Relaxed structures from a DFT study of these cases:
- solid Pt(C8H5F3NO)2 (C8H5F3NO has SMILES [O-]C(=Cc1ccccn1)C(F)(F)F); molecular crystal, 2 formula units per primitive cell
- gaseous Pt(C8H5F3NO)2 (C8H5F3NO has SMILES [O-]C(=Cc1ccccn1)C(F)(F)F); 2 formula units per primitive cell

They can include metastable forms, forms that only their symmetry keeps from distorting, and reference structures, such as a clean host or a free molecule. Many lattices were held, and may come from another functional.

The crystal (Pt(C8H5F3NO)2), relaxed in rev-vdW-DF2 with the lattice free:
{"group": "P-1", "cell": {"a": 4.931, "b": 9.813, "c": 16.572, "alpha": 99.59, "beta": 91.42, "gamma": 93.86}, "sites": [["C", "2i", 0.0323, 0.962, 0.3737], ["C", "2i", 0.0826, 0.1045, 0.3654], ["C", "2i", 0.0849, 0.317, 0.622], ["C", "2i", 0.1233, 0.7611, 0.4255], ["C", "2i", 0.1437, 0.6035, 0.8654], ["C", "2i", 0.1788, 0.7602, 0.8895], ["C", "2i", 0.1842, 0.1143, 0.6751], ["C", "2i", 0.244, 0.2533, 0.6738], ["C", "2i", 0.2851, 0.8214, 0.1606], ["C", "2i", 0.2878, 0.1948, 0.4025], ["C", "2i", 0.3178, 0.341, 0.3834], ["C", "2i", 0.3537, 0.9622, 0.1712], ["C", "2i", 0.3699, 0.2077, 0.9388], ["C", "2i", 0.3741, 0.8349, 0.8552], ["C", "2i", 0.4285, 0.7343, 0.1042], ["C", "2i", 0.4354, 0.9821, 0.8728], ["F", "2i", 0.1207, 0.4407, 0.1573], ["F", "2i", 0.1558, 0.3594, 0.3189], ["F", "2i", 0.2085, 0.5394, 0.9303], ["F", "2i", 0.2572, 0.4375, 0.4489], ["F", "2i", 0.3, 0.5527, 0.8025], ["F", "2i", 0.42, 0.6256, 0.6355], ["H", "2i", 0.0581, 0.857, 0.6759], ["H", "2i", 0.1209, 0.4261, 0.6176], ["H", "2i", 0.1223, 0.7798, 0.1951], ["H", "2i", 0.2482, 0.0348, 0.2146], ["H", "2i", 0.2494, 0.7145, 0.4666], ["H", "2i", 0.256, 0.2724, 0.9836], ["H", "2i", 0.3028, 0.0593, 0.7141], ["H", "2i", 0.3847, 0.6223, 0.0926], ["H", "2i", 0.4113, 0.3114, 0.7119], ["H", "2i", 0.4996, 0.2224, 0.1897], ["N", "2i", 0.1852, 0.898, 0.4247], ["N", "2i", 0.2997, 0.0693, 0.9291], ["O", "2i", 0.0067, 0.803, 0.9451], ["O", "2i", 0.4766, 0.176, 0.4553], ["Pt", "1a", 0, 0, 0], ["Pt", "1f", 0.5, 0, 0.5]]}

A free molecule (16 C, 6 F, 10 H, 2 N, 2 O and 1 Pt atoms), relaxed in rev-vdW-DF2:
37
pbc="F F F"
H -3.225 -3.078 -3.939
H 3.225 3.078 3.939
H -2.354 -4.127 -1.795
H 2.354 4.127 1.795
H -2.78 -0.652 -4.316
H 2.78 0.652 4.316
H -1.959 1.364 -3.697
H 1.959 -1.364 3.697
H -1.044 -2.724 -0.238
H 1.044 2.724 0.238
F -1.557 3.639 -3.558
F 0.296 3.913 -2.41
F -1.65 4.179 -1.431
F 1.557 -3.639 3.558
F -0.296 -3.913 2.41
F 1.65 -4.179 1.431
O -0.395 1.792 -0.784
O 0.395 -1.792 0.784
C -2.658 -2.496 -3.211
C 2.658 2.496 3.211
C -2.177 -3.079 -2.035
C 2.177 3.079 2.035
C -2.408 -1.157 -3.424
C 2.408 1.157 3.424
C -1.53 1.014 -2.76
C 1.53 -1.014 2.76
C -1.45 -2.302 -1.153
C 1.45 2.302 1.153
C -1.677 -0.384 -2.489
C 1.677 0.384 2.489
C -0.972 1.951 -1.942
C 0.972 -1.951 1.942
N -1.172 -0.989 -1.362
N 1.172 0.989 1.362
C -0.979 3.419 -2.345
C 0.979 -3.419 2.345
Pt 0 0 0

A free molecule (16 C, 6 F, 10 H, 2 N, 2 O and 1 Pt atoms), relaxed in rev-vdW-DF2:
37
pbc="F F F"
H -3.377 -3.069 -3.805
H 3.163 3.113 3.951
H -2.774 -3.997 -1.519
H 1.543 4.247 2.357
H -2.658 -0.743 -4.351
H 3.266 0.619 3.937
H -1.662 1.235 -3.838
H 2.595 -1.424 3.203
H -1.427 -2.594 0.01
H 0.222 2.839 0.811
F 0.677 3.687 -2.55
F -1.303 4.203 -1.759
F -1.099 3.483 -3.824
F 1.535 -4.137 1.042
F 2.161 -3.698 3.101
F 0.03 -3.944 2.626
O -0.359 1.788 -0.819
O 0.141 -1.744 0.968
C -2.804 -2.48 -3.087
C 2.542 2.533 3.265
C -2.471 -2.998 -1.83
C 1.655 3.164 2.387
C -2.402 -1.197 -3.393
C 2.606 1.156 3.254
C -1.357 0.933 -2.839
C 1.872 -1.038 2.487
C -1.728 -2.219 -0.964
C 0.904 2.386 1.526
C -1.663 -0.417 -2.472
C 1.804 0.388 2.376
C -0.802 1.891 -2.041
C 1.074 -1.946 1.856
N -1.301 -0.965 -1.264
N 0.978 1.03 1.485
C -0.636 3.313 -2.555
C 1.209 -3.43 2.164
Pt -0.152 0.031 0.104
